Relaxed point defects in Mg3ZnTe4 (P-43m)

Each is one defect in a periodic cell, named by the atoms that it adds and removes. Nearby atoms may have rearranged, and its site needn't be the most stable one. Unless it was free, the lattice is the bulk crystal's, which may come from another functional.

Li in place of one Mg atom (LiMg17Te24Zn6, charge +1), loosely relaxed in r2SCAN+rVV10:
48
Lattice="-6.3521 -6.3521 6.3521 -6.3521 6.3521 6.3521 -6.3521 0 -12.7042" pbc="T T T"
Te -7.942 -1.567 -11.083
Te -11.168 4.782 -7.88
Te -7.973 1.506 -7.828
Zn -6.269 0.097 -6.426
Mg -9.484 -2.938 -6.296
Mg -9.609 3.084 -6.314
Te -7.636 -1.508 -4.868
Te -11.228 1.479 -4.761
Te -10.919 -4.178 -4.19
Mg -9.405 -0.066 -3.355
Li -13.259 -3.17 -3.158
Mg -3.206 0.043 -3.243
Mg -6.368 3.165 -3.185
Mg -12.67 3.172 -3.134
Te -10.895 -2.162 -2.171
Te -7.923 1.486 -1.591
Te -11.128 4.85 -1.578
Te -4.746 -1.499 -1.528
Te -14.361 1.62 -1.508
Mg -9.359 -3.294 -0.083
Mg -9.496 3.197 -0.071
Zn -6.348 -0.002 -0.03
Zn -13.12 0.398 0.386
Te -11.131 -4.716 1.48
Te -7.91 -1.535 1.484
Te -11.087 1.508 1.5
Te -4.832 1.513 1.535
Te -7.901 4.8 1.543
Te -14.339 -1.544 1.554
Mg -6.367 -3.165 3.139
Mg -6.365 3.144 3.146
Mg -9.518 -0.064 3.202
Mg -3.244 0.021 3.245
Mg -12.57 3.184 3.194
Mg -15.768 0.074 3.324
Te -7.928 -4.78 4.794
Te -11.152 -1.613 4.8
Te -4.897 -1.536 4.832
Te -7.929 1.564 4.79
Te -13.986 1.472 4.851
Zn -6.792 5.956 5.991
Zn -6.447 0.011 6.348
Mg -9.543 -3.175 6.413
Zn -12.593 -0.105 6.419
Mg -9.556 3.146 6.376
Te -7.963 -1.487 7.87
Te -11.167 1.534 7.931
Mg -9.551 -0.008 9.521

Li in place of one Mg atom (LiMg35Te48Zn12, charge -1), relaxed in r2SCAN+rVV10:
96
Lattice="6.3521 12.7042 6.3521 6.3521 6.3521 -12.7042 -6.3521 12.7042 -6.3521" pbc="T T T"
Te 1.506 20.626 -17.485
Mg 3.18 12.703 -15.872
Mg 0.005 15.892 -15.882
Mg 3.139 19.081 -15.914
Te 1.542 17.52 -14.239
Te 4.796 20.593 -14.243
Mg 3.219 9.558 -12.671
Zn 0.009 12.704 -12.706
Zn 6.315 12.668 -12.672
Mg -3.171 15.884 -12.708
Mg 3.174 15.874 -12.713
Zn -0.039 19.084 -12.738
Zn 6.339 19.056 -12.713
Mg 3.136 22.265 -12.738
Zn 6.342 25.406 -12.707
Te 1.546 14.237 -11.161
Te -1.535 17.509 -11.163
Te 4.814 17.509 -11.164
Te 1.542 20.592 -11.174
Te 4.812 23.859 -11.169
Te 4.857 11.13 -11.134
Mg 3.217 12.668 -9.564
Mg 3.218 6.378 -9.498
Mg 0.019 9.528 -9.527
Li 6.354 9.522 -9.527
Mg -3.173 12.703 -9.52
Mg 9.489 12.668 -9.495
Mg 0.002 15.872 -9.531
Mg 6.354 15.861 -9.53
Mg 3.173 19.06 -9.536
Mg 9.535 19.06 -9.518
Mg 6.356 22.234 -9.528
Mg 3.179 25.408 -9.537
Te 4.851 7.917 -7.923
Te 7.848 11.135 -7.921
Te 1.555 11.164 -7.893
Te -1.539 14.247 -7.889
Te 4.814 14.235 -7.89
Te 1.541 17.517 -7.892
Te 7.889 17.512 -7.894
Te 4.816 20.593 -7.889
Te 11.17 20.591 -7.883
Te 1.541 23.867 -7.895
Te 7.898 23.859 -7.888
Te 4.817 26.945 -7.897
Zn 0.01 6.354 -6.351
Mg 3.216 9.493 -6.386
Zn 0.001 12.694 -6.363
Zn 6.392 12.672 -6.382
Mg 3.181 15.872 -6.358
Zn -0.013 19.045 -6.352
Mg -3.176 9.533 -6.349
Zn -6.306 12.735 -6.315
Mg -3.212 15.844 -6.324
Mg 9.535 15.879 -6.347
Zn 6.366 19.062 -6.343
Mg 3.18 22.233 -6.35
Te 1.546 7.897 -4.815
Te -1.538 11.169 -4.81
Te 4.812 11.167 -4.82
Te 1.535 14.245 -4.812
Te 7.892 14.247 -4.811
Te -1.554 17.515 -4.814
Te 4.813 17.517 -4.813
Te 11.169 17.52 -4.818
Te 1.538 20.591 -4.816
Te 7.909 20.595 -4.81
Te 4.818 23.869 -4.81
Mg 0.005 3.174 -3.159
Mg 3.174 6.342 -3.18
Mg 0.001 9.527 -3.182
Mg 6.353 9.525 -3.195
Mg 3.179 12.698 -3.184
Mg -0.017 15.876 -3.177
Mg 6.36 15.882 -3.175
Mg 3.178 19.057 -3.174
Mg 0 22.229 -3.173
Te 1.543 4.815 -1.534
Te -1.53 7.893 -1.543
Te 4.813 7.893 -1.546
Te 1.541 11.165 -1.54
Te 4.812 14.245 -1.541
Te 1.538 17.513 -1.542
Te 7.894 17.521 -1.545
Te -1.545 20.59 -1.548
Te 4.816 20.598 -1.54
Te 1.539 23.864 -1.543
Mg 3.171 9.519 0.004
Zn 6.356 12.704 -0.001
Mg 3.178 15.882 0.005
Te 1.542 7.881 1.536
Te 4.813 11.165 1.536
Te 1.539 14.237 1.538
Te 7.896 14.244 1.54
Te 4.82 17.516 1.542
Te 1.54 20.588 1.538
